Relaxed structures: Ni3InSnS2

Biaxial strain was applied to Ni3InSnS2 in the (0001) plane. Positive strain is tensile. Indices refer to the conventional cell of the ordered crystal (R-3m). The atoms and the rest of the lattice relaxed, so that the only stress is the imposed one.

Ni3InSnS2 (R-3m), relaxed in r2SCAN:
{"group": "R-3m", "cell": {"a": 5.398, "c": 13.334}, "sites": [["In", "3a", 0, 0, 0], ["Ni", "9d", 0, 0.5, 0.5], ["S", "6c", 0, 0, 0.2796], ["Sn", "3b", 0, 0, 0.5]]}

Ni3InSnS2 (R-3m), relaxed in PBEsol:
{"group": "R-3m", "cell": {"a": 5.34, "c": 13.245}, "sites": [["In", "3a", 0, 0, 0], ["Ni", "9d", 0, 0.5, 0.5], ["S", "6c", 0, 0, 0.2811], ["Sn", "3b", 0, 0, 0.5]]}

Ni3InSnS2 (R-3m), relaxed in r2SCAN+SOC:
{"group": "R-3m", "cell": {"a": 5.397, "c": 13.331}, "sites": [["In", "3a", 0, 0, 0], ["Ni", "9d", 0, 0.5, 0.5], ["S", "6c", 0, 0, 0.2796], ["Sn", "3b", 0, 0, 0.5]]}

Ni3InSnS2 (R-3m), relaxed in HSE06:
{"group": "R-3m", "cell": {"a": 5.409, "c": 13.294}, "sites": [["In", "3a", 0, 0, 0], ["Ni", "9d", 0, 0.5, 0.5], ["S", "6c", 0, 0, 0.2786], ["Sn", "3b", 0, 0, 0.5]]}

Ni3InSnS2 (R-3m), relaxed in HISS:
{"group": "R-3m", "cell": {"a": 5.391, "c": 13.229}, "sites": [["In", "3a", 0, 0, 0], ["Ni", "9d", 0, 0.5, 0.5], ["S", "6c", 0, 0, 0.2783], ["Sn", "3b", 0, 0, 0.5]]}

Ni3InSnS2 (R-3m), -1.5% biaxial strain in the (0001) plane, relaxed in r2SCAN:
{"group": "R-3m", "cell": {"a": 5.316, "c": 13.47}, "sites": [["In", "3a", 0, 0, 0], ["Ni", "9d", 0, 0.5, 0.5], ["S", "6c", 0, 0, 0.2805], ["Sn", "3b", 0, 0, 0.5]]}

Ni3InSnS2 (R-3m), -1.5% biaxial strain in the (0001) plane, relaxed in PBEsol:
{"group": "R-3m", "cell": {"a": 5.26, "c": 13.378}, "sites": [["In", "3a", 0, 0, 0], ["Ni", "9d", 0, 0.5, 0.5], ["S", "6c", 0, 0, 0.282], ["Sn", "3b", 0, 0, 0.5]]}

Ni3InSnS2 (R-3m), -1.5% biaxial strain in the (0001) plane, relaxed in HSE06:
{"group": "R-3m", "cell": {"a": 5.328, "c": 13.423}, "sites": [["In", "3a", 0, 0, 0], ["Ni", "9d", 0, 0.5, 0.5], ["S", "6c", 0, 0, 0.2794], ["Sn", "3b", 0, 0, 0.5]]}

Ni3InSnS2 (R-3m), -1.5% biaxial strain in the (0001) plane, relaxed in HISS:
{"group": "R-3m", "cell": {"a": 5.31, "c": 13.355}, "sites": [["In", "3a", 0, 0, 0], ["Ni", "9d", 0, 0.5, 0.5], ["S", "6c", 0, 0, 0.2791], ["Sn", "3b", 0, 0, 0.5]]}

Ni3InSnS2 (R-3m), -0.75% biaxial strain in the (0001) plane, relaxed in r2SCAN:
{"group": "R-3m", "cell": {"a": 5.357, "c": 13.401}, "sites": [["In", "3a", 0, 0, 0], ["Ni", "9d", 0, 0.5, 0.5], ["S", "6c", 0, 0, 0.28], ["Sn", "3b", 0, 0, 0.5]]}

Ni3InSnS2 (R-3m), -0.75% biaxial strain in the (0001) plane, relaxed in PBEsol:
{"group": "R-3m", "cell": {"a": 5.3, "c": 13.311}, "sites": [["In", "3a", 0, 0, 0], ["Ni", "9d", 0, 0.5, 0.5], ["S", "6c", 0, 0, 0.2816], ["Sn", "3b", 0, 0, 0.5]]}

Ni3InSnS2 (R-3m), -0.75% biaxial strain in the (0001) plane, relaxed in HSE06:
{"group": "R-3m", "cell": {"a": 5.368, "c": 13.357}, "sites": [["In", "3a", 0, 0, 0], ["Ni", "9d", 0, 0.5, 0.5], ["S", "6c", 0, 0, 0.2791], ["Sn", "3b", 0, 0, 0.5]]}

Ni3InSnS2 (R-3m), -0.75% biaxial strain in the (0001) plane, relaxed in HISS:
{"group": "R-3m", "cell": {"a": 5.351, "c": 13.29}, "sites": [["In", "3a", 0, 0, 0], ["Ni", "9d", 0, 0.5, 0.5], ["S", "6c", 0, 0, 0.2787], ["Sn", "3b", 0, 0, 0.5]]}

Ni3InSnS2 (R-3m), +0.75% biaxial strain in the (0001) plane, relaxed in r2SCAN:
{"group": "R-3m", "cell": {"a": 5.438, "c": 13.27}, "sites": [["In", "3a", 0, 0, 0], ["Ni", "9d", 0, 0.5, 0.5], ["S", "6c", 0, 0, 0.2791], ["Sn", "3b", 0, 0, 0.5]]}

Ni3InSnS2 (R-3m), +0.75% biaxial strain in the (0001) plane, relaxed in PBEsol:
{"group": "R-3m", "cell": {"a": 5.38, "c": 13.182}, "sites": [["In", "3a", 0, 0, 0], ["Ni", "9d", 0, 0.5, 0.5], ["S", "6c", 0, 0, 0.2805], ["Sn", "3b", 0, 0, 0.5]]}

Ni3InSnS2 (R-3m), +0.75% biaxial strain in the (0001) plane, relaxed in HSE06:
{"group": "R-3m", "cell": {"a": 5.449, "c": 13.233}, "sites": [["In", "3a", 0, 0, 0], ["Ni", "9d", 0, 0.5, 0.5], ["S", "6c", 0, 0, 0.2782], ["Sn", "3b", 0, 0, 0.5]]}

Ni3InSnS2 (R-3m), +0.75% biaxial strain in the (0001) plane, relaxed in HISS:
{"group": "R-3m", "cell": {"a": 5.432, "c": 13.168}, "sites": [["In", "3a", 0, 0, 0], ["Ni", "9d", 0, 0.5, 0.5], ["S", "6c", 0, 0, 0.2779], ["Sn", "3b", 0, 0, 0.5]]}

Ni3InSnS2 (R-3m), +1.5% biaxial strain in the (0001) plane, relaxed in r2SCAN:
{"group": "R-3m", "cell": {"a": 5.478, "c": 13.206}, "sites": [["In", "3a", 0, 0, 0], ["Ni", "9d", 0, 0.5, 0.5], ["S", "6c", 0, 0, 0.2786], ["Sn", "3b", 0, 0, 0.5]]}

Ni3InSnS2 (R-3m), +1.5% biaxial strain in the (0001) plane, relaxed in PBEsol:
{"group": "R-3m", "cell": {"a": 5.42, "c": 13.12}, "sites": [["In", "3a", 0, 0, 0], ["Ni", "9d", 0, 0.5, 0.5], ["S", "6c", 0, 0, 0.28], ["Sn", "3b", 0, 0, 0.5]]}

Ni3InSnS2 (R-3m), +1.5% biaxial strain in the (0001) plane, relaxed in r2SCAN+SOC:
{"group": "R-3m", "cell": {"a": 5.478, "c": 13.204}, "sites": [["In", "3a", 0, 0, 0], ["Ni", "9d", 0, 0.5, 0.5], ["S", "6c", 0, 0, 0.2787], ["Sn", "3b", 0, 0, 0.5]]}

Ni3InSnS2 (R-3m), +1.5% biaxial strain in the (0001) plane, relaxed in HSE06:
{"group": "R-3m", "cell": {"a": 5.49, "c": 13.173}, "sites": [["In", "3a", 0, 0, 0], ["Ni", "9d", 0, 0.5, 0.5], ["S", "6c", 0, 0, 0.2777], ["Sn", "3b", 0, 0, 0.5]]}

Ni3InSnS2 (R-3m), +1.5% biaxial strain in the (0001) plane, relaxed in HISS:
{"group": "R-3m", "cell": {"a": 5.472, "c": 13.108}, "sites": [["In", "3a", 0, 0, 0], ["Ni", "9d", 0, 0.5, 0.5], ["S", "6c", 0, 0, 0.2775], ["Sn", "3b", 0, 0, 0.5]]}

Ni3InSnS2 (R-3m), +1.5% biaxial strain in the (0001) plane, other dimensions held, relaxed in r2SCAN:
{"group": "R-3m", "cell": {"a": 5.478, "c": 13.334}, "sites": [["In", "3a", 0, 0, 0], ["Ni", "9d", 0, 0.5, 0.5], ["S", "6c", 0, 0, 0.2779], ["Sn", "3b", 0, 0, 0.5]]}

Ni3InSnS2 (R-3m), +1.5% biaxial strain in the (0001) plane, other dimensions held, relaxed in PBEsol:
{"group": "R-3m", "cell": {"a": 5.42, "c": 13.245}, "sites": [["In", "3a", 0, 0, 0], ["Ni", "9d", 0, 0.5, 0.5], ["S", "6c", 0, 0, 0.2793], ["Sn", "3b", 0, 0, 0.5]]}

Ni3InSnS2 (R-3m), +1.5% biaxial strain in the (0001) plane, other dimensions held, relaxed in HSE06:
{"group": "R-3m", "cell": {"a": 5.49, "c": 13.294}, "sites": [["In", "3a", 0, 0, 0], ["Ni", "9d", 0, 0.5, 0.5], ["S", "6c", 0, 0, 0.2771], ["Sn", "3b", 0, 0, 0.5]]}

Ni3InSnS2 (R-3m), +1.5% biaxial strain in the (0001) plane, other dimensions held, relaxed in HISS:
{"group": "R-3m", "cell": {"a": 5.472, "c": 13.229}, "sites": [["In", "3a", 0, 0, 0], ["Ni", "9d", 0, 0.5, 0.5], ["S", "6c", 0, 0, 0.2768], ["Sn", "3b", 0, 0, 0.5]]}
